Relaxed surfaces of GaAl3O6 (R3)

Miller indices refer to the conventional cell with roughly a = 4.8 Å, c = 13.1 Å. A slab's termination, or an adsorbate's site, needn't be the most stable one. Unless it was free, the lattice is the bulk crystal's, which may come from another functional.

A (2-1-13) slab (15 Al, 5 Ga and 30 O atoms), relaxed in r2SCAN with the first 15 atoms held:
50
Lattice="5.1778 0 0 2.2397 8.0352 0 0 0 24.2039" pbc="T T F"
O 4.98 5.933 10.165
O 4.27 3.123 10.293
Ga 1.013 2.604 10.908
Al 6.448 5.419 11.188
O 3.069 4.855 11.8
Al 3.536 0.458 12
O 3.964 7.729 11.964
O 2.445 2.093 12.055
Al 3.904 3.242 12.216
O 5.664 4.106 12.25
O 4.98 1.603 12.274
O 6.51 6.828 12.402
Ga 3.253 6.31 13.016
Al 1.271 1.089 13.296
O 3.069 0.525 13.909
O 6.179 5.56 7.586
O 4.784 0.487 7.694
Al 4.51 5.868 7.707
O 5.494 2.824 7.816
O 2.675 2.28 7.9
Al 1.26 1.203 7.951
O 4.305 7.534 8.047
Al 1.724 3.882 8.09
O 3.376 4.726 8.13
Al 4.178 1.953 8.786
Ga 6.491 7.172 8.765
O 0.931 1.144 9.745
O 1.731 4.052 9.908
Al 3.522 4.775 9.998
O 2.518 6.458 9.976
O 3.47 0.401 10.084
Al 4.002 7.602 10.149
O 3.931 3.378 14.1
Al 5.693 4.126 14.083
O 4.68 5.794 14.207
O 1.98 5.268 14.347
Al 6.157 6.949 14.255
O 2.72 7.785 14.307
O 1.222 2.495 14.439
Ga 3.308 1.763 15.446
Al 3.307 4.602 15.406
O 6.31 7.098 16.111
O 5.237 4.165 16.157
Al 2.803 7.879 16.154
Al 1.024 2.525 16.261
O 4.804 1.443 16.442
O 2.604 3.358 16.433
O 1.952 0.904 16.49
O 3.445 6.163 16.628
Ga 5.207 5.893 16.685

A (2-1-13) slab (24 Al, 8 Ga and 48 O atoms), relaxed in r2SCAN with the first 30 atoms held:
80
Lattice="5.1778 0 0 2.2397 8.0352 0 0 0 30.5302" pbc="T T F"
Al 3.904 3.242 12.216
O 5.664 4.106 12.25
O 4.98 1.603 12.274
O 6.51 6.828 12.402
Ga 3.253 6.31 13.016
Al 1.271 1.089 13.296
O 3.069 0.525 13.909
O 3.964 3.4 14.073
Al 5.776 4.163 14.108
O 4.685 5.798 14.164
Al 6.144 6.947 14.325
O 2.042 5.308 14.382
O 2.726 7.812 14.358
O 1.332 2.499 14.511
Ga 3.253 1.98 15.125
Al 3.51 4.795 15.405
O 5.309 4.231 16.017
O 6.204 7.105 16.181
Al 2.838 7.868 16.217
O 4.685 1.468 16.273
Al 0.966 2.617 16.434
O 2.042 0.979 16.491
O 2.726 3.482 16.467
O 3.572 6.204 16.62
Ga 5.493 5.685 17.234
Al 3.51 0.465 17.514
O 2.371 7.936 18.126
O 1.026 2.775 18.29
Al 2.838 3.539 18.326
O 1.747 5.174 18.382
O 6.199 5.601 7.59
O 4.773 0.54 7.67
O 5.494 2.859 7.795
Al 1.26 1.221 7.938
O 2.66 2.301 7.868
Al 4.543 5.866 7.894
Al 1.719 3.912 8.069
O 3.36 4.717 8.146
O 4.268 7.554 8.073
Al 4.172 2.01 8.721
Ga 6.543 7.21 8.732
O 0.932 1.154 9.741
O 1.698 4.049 9.916
Al 3.457 4.75 10.005
O 4.934 5.899 10.007
O 2.491 6.462 9.994
O 3.476 0.38 10.086
Al 4.003 7.614 10.127
O 4.25 3.117 10.254
Ga 0.983 2.585 10.919
Al 6.398 5.443 11.168
O 3.077 4.853 11.818
Al 3.555 0.474 11.978
O 2.451 2.09 12.046
O 4.001 7.711 11.959
O 4.285 4.68 18.576
Al 3.191 6.302 18.587
O 4.941 7.199 18.555
O 3.562 1.875 18.707
Ga 5.536 1.34 19.359
Al 5.774 4.2 19.629
O 2.394 3.623 20.272
O 3.247 6.462 20.442
Al 5.011 7.222 20.394
O 1.774 0.843 20.548
Al 3.252 2.005 20.57
O 4.984 2.841 20.633
O 4.244 0.318 20.675
O 5.707 5.594 20.768
Ga 2.629 4.836 21.809
Al 2.626 7.682 21.75
O 3.394 2.152 22.435
Al 5.062 2.929 22.483
O 4.551 7.251 22.499
Al 5.515 5.618 22.594
O 1.266 3.991 22.831
O 4.128 4.528 22.791
O 1.919 6.439 22.771
Ga 2.289 0.949 23.006
O 0.526 1.214 22.957

A (11-23) slab (15 Al, 5 Ga and 30 O atoms), relaxed in r2SCAN with the first 17 atoms held:
50
Lattice="5.1778 0 0 2.2397 8.0352 0 0 0 24.2671" pbc="T T F"
Ga 1.711 3.853 10.171
O 4.123 0.278 10.269
Al 2.363 0.785 10.971
Al 4.235 6.036 11.188
O 2.423 6.479 11.811
O 0.904 1.366 11.975
Al 4.907 2.962 12
O 1.528 3.792 12.066
O 3.439 1.84 12.226
O 4.969 7.379 12.25
Ga 4.65 0.147 12.28
O 4.123 4.607 12.378
Al 2.363 5.114 13.08
Al 1.995 2.33 13.296
O 5.361 2.773 13.919
O 6.082 5.696 14.083
Al 4.907 7.292 14.108
Al 6.254 5.605 7.599
O 4.572 5.857 7.572
O 3.032 0.725 7.701
O 3.669 3.099 7.846
O 0.606 1.249 7.914
Al 2.05 2.287 7.944
O 1.156 3.939 8.002
O 2.149 6.768 8.105
Ga 3.873 7.621 8.066
Al 4.287 1.573 8.826
Al 4.431 4.341 8.819
O 2.39 2.158 9.771
O 3.138 5.055 9.9
O 5.714 5.548 10.041
Al 2.007 6.711 9.955
O 3.774 7.484 9.994
O 4.987 3.052 10.108
O 4.462 0.096 14.229
O 2.743 3.683 14.317
Ga 4.633 4.452 14.29
O 3.47 6.18 14.332
O 1.925 0.888 14.438
Al 5.225 1.547 15.411
Al 2.149 6.802 15.432
Al 2.721 3.542 16.139
O 4.356 4.402 16.23
O 5.421 7.129 16.185
O 3.739 1.975 16.342
Ga 2.296 0.838 16.359
O 0.598 0.032 16.471
O 1.294 2.511 16.457
O 1.996 5.228 16.615
Al 5.504 5.496 16.71

A (2-1-16) slab (21 Al, 7 Ga and 42 O atoms), relaxed in r2SCAN with the first 30 atoms held:
70
Lattice="7.0713 0 0 -3.28 7.6696 0 0 0 24.2926" pbc="T T F"
O 6.307 1.295 10.224
O 5.268 3.673 10.205
O 4.266 6.343 10.322
Ga -0.898 7.176 10.258
Al 2.589 7.156 10.316
Al 4.499 1.924 10.649
Al 0.93 1.91 10.688
O 2.775 2.633 10.656
O 1.719 5.455 10.782
O 4.086 0.118 10.852
O 1.476 0.539 11.823
O -0.764 5.831 11.842
O 0.475 3.21 11.94
Al -1.202 4.022 11.934
Ga 2.382 4.043 11.876
Al 0.93 6.446 12.305
Al -2.573 6.46 12.266
O 2.775 7.17 12.274
O 4.999 2.321 12.4
O 4.086 4.654 12.47
O 1.476 5.075 13.441
Ga 5.662 0.909 13.494
O 2.516 2.697 13.459
O 3.755 0.076 13.558
Al 2.078 0.889 13.551
Al 0.707 3.327 13.884
Al 4.21 3.313 13.923
O -1.016 4.036 13.891
O -2.072 6.857 14.017
O 0.294 1.52 14.087
O -0.152 7.491 6.904
O 1.903 2.207 6.984
O 1.121 5.13 7.038
O -2.518 6.515 7.034
Ga 2.876 5.717 7.209
Al -0.594 5.774 7.173
Al 1.194 0.667 7.315
O 6.333 1.147 7.257
Al 4.613 0.515 7.623
O -1.5 4.212 7.553
Ga -0.866 2.658 8.412
Al 2.515 2.596 8.577
O 3.081 4.444 8.585
O 2.019 6.818 8.613
O 4.23 1.874 8.675
O -0.515 5.811 9.046
O 1.67 0.863 9.139
Al 1.193 5.038 9.073
O 0.783 3.268 9.205
Al 4.784 4.952 9.152
O 4.799 1.989 15.052
O 3.737 4.576 15.142
Ga -1.483 5.511 15.089
Al 2.101 5.454 15.147
O 2.535 7.221 15.074
O 2.295 0.848 15.539
Al 4.061 0.222 15.65
O 1.198 3.691 15.596
Al 0.406 0.174 15.723
O 0.25 6.05 15.702
O -2.393 6.324 16.635
Ga 1.991 2.277 16.669
O 0.179 1.578 16.904
Al 5.362 2.179 16.888
Al 0.447 4.738 16.902
Al 3.855 4.749 17.032
O -1.184 4.01 17.11
O 4.616 0.651 17.238
O 2.122 5.259 17.204
O 3.537 3.02 17.385

A (11-23) slab (24 Al, 8 Ga and 48 O atoms), relaxed in r2SCAN with the first 30 atoms held:
80
Lattice="5.1778 0 0 2.2397 8.0352 0 0 0 30.5934" pbc="T T F"
O 3.439 1.84 12.226
O 4.969 7.379 12.25
Ga 4.65 0.147 12.28
O 4.123 4.607 12.378
Al 2.363 5.114 13.08
Al 1.995 2.33 13.296
O 5.361 2.773 13.919
O 6.082 5.696 14.083
Al 4.907 7.292 14.108
O 4.466 0.086 14.175
O 3.439 6.17 14.334
O 2.729 3.674 14.358
Ga 4.65 4.477 14.388
O 1.883 0.902 14.487
Al 5.301 1.409 15.188
Al 1.995 6.66 15.405
O 5.361 7.103 16.028
O 3.842 1.99 16.192
Al 2.667 3.586 16.217
O 4.466 4.416 16.283
O 1.199 2.464 16.443
Ga 2.41 0.772 16.497
O 2.729 8.003 16.467
O 1.883 5.232 16.596
Al 5.301 5.739 17.297
Al 4.933 2.955 17.514
O 3.121 3.397 18.137
O 3.842 6.32 18.301
Al 2.667 7.916 18.326
O 2.226 0.711 18.392
Al 6.229 5.599 7.622
O 4.545 5.848 7.574
O 3.003 0.718 7.685
O 3.643 3.079 7.824
O 0.589 1.239 7.882
Al 2.018 2.292 7.942
O 1.119 3.928 7.987
O 2.13 6.765 8.107
Ga 3.852 7.612 8.053
Al 4.268 1.545 8.771
Al 4.381 4.327 8.795
O 2.35 2.17 9.767
O 3.108 5.039 9.898
O 5.712 5.549 10.032
Al 2.018 6.705 9.963
O 3.778 7.48 9.988
O 4.961 3.053 10.096
O 4.126 0.291 10.224
Ga 1.635 3.843 10.216
Al 2.377 0.8 10.95
Al 4.266 6.024 11.158
O 2.414 6.479 11.826
O 0.901 1.364 11.986
Al 4.888 2.944 11.959
O 1.507 3.801 12.094
O 5.692 4.283 18.564
Ga 2.425 5.119 18.63
O 6.382 6.795 18.557
O 4.828 1.528 18.704
Al 3.03 2.046 19.409
Al 4.917 7.258 19.629
O 3.117 7.713 20.299
Al 5.665 4.232 20.382
O 1.594 2.62 20.503
O 3.427 0.603 20.644
Ga 5.302 1.373 20.626
O 2.238 5.047 20.556
O 4.185 3.115 20.652
O 4.897 5.832 20.757
Al 2.874 3.721 21.777
Al 2.988 6.522 21.791
Al 3.419 0.468 22.479
O 5.056 1.327 22.563
O 6.146 4.072 22.564
Ga 5.251 5.782 22.688
O 6.677 6.94 22.689
O 3.546 5 22.8
O 4.244 7.462 22.802
O 2.707 2.148 22.959
Al 1.034 2.424 23.021
